Relaxed structures from a DFT study of a free-standing (11-20) film of 10 cation layers cut from wurtzite (P63mc) ZnO; bare

They can include metastable forms, forms that only their symmetry keeps from distorting, and reference structures, such as a clean host or a free molecule. Many lattices were held, and may come from another functional. Learned potentials proposed many of the starting structures, and made any amorphous part.

A film (20 O and 20 Zn atoms), relaxed in r2SCAN+rVV10:
40
Lattice="5.2 0 0 0 5.5957 0 0 0 28.6" pbc="T T F"
O 1.987 1.814 7.012
O 4.587 3.765 7.012
Zn 0.158 2.072 7.254
Zn 2.758 3.506 7.254
Zn 2.62 0.888 8.592
O 4.592 0.949 8.644
O 1.992 4.63 8.643
Zn 0.02 4.692 8.591
O 2.001 1.84 10.243
O 4.601 3.741 10.243
Zn 0.024 1.873 10.28
Zn 2.624 3.71 10.281
Zn 2.622 0.923 11.865
O 4.598 0.93 11.881
Zn 0.022 4.659 11.866
O 1.998 4.651 11.882
Zn 0.026 1.862 13.498
O 2.001 1.854 13.487
Zn 2.626 3.72 13.498
O 4.601 3.727 13.487
Zn 2.627 0.921 15.101
O 4.602 0.929 15.113
Zn 0.027 4.659 15.101
O 2.002 4.651 15.113
Zn 0.024 1.86 16.734
O 2 1.852 16.718
Zn 2.624 3.72 16.734
O 4.6 3.727 16.718
Zn 2.627 0.91 18.319
Zn 0.028 4.669 18.32
O 4.604 0.942 18.356
O 2.004 4.637 18.357
O 1.995 1.829 19.957
Zn 0.023 1.892 20.009
Zn 2.623 3.682 20.008
O 4.595 3.745 19.956
Zn 2.761 0.704 21.345
Zn 0.161 4.868 21.346
O 4.589 0.965 21.588
O 1.99 4.608 21.588
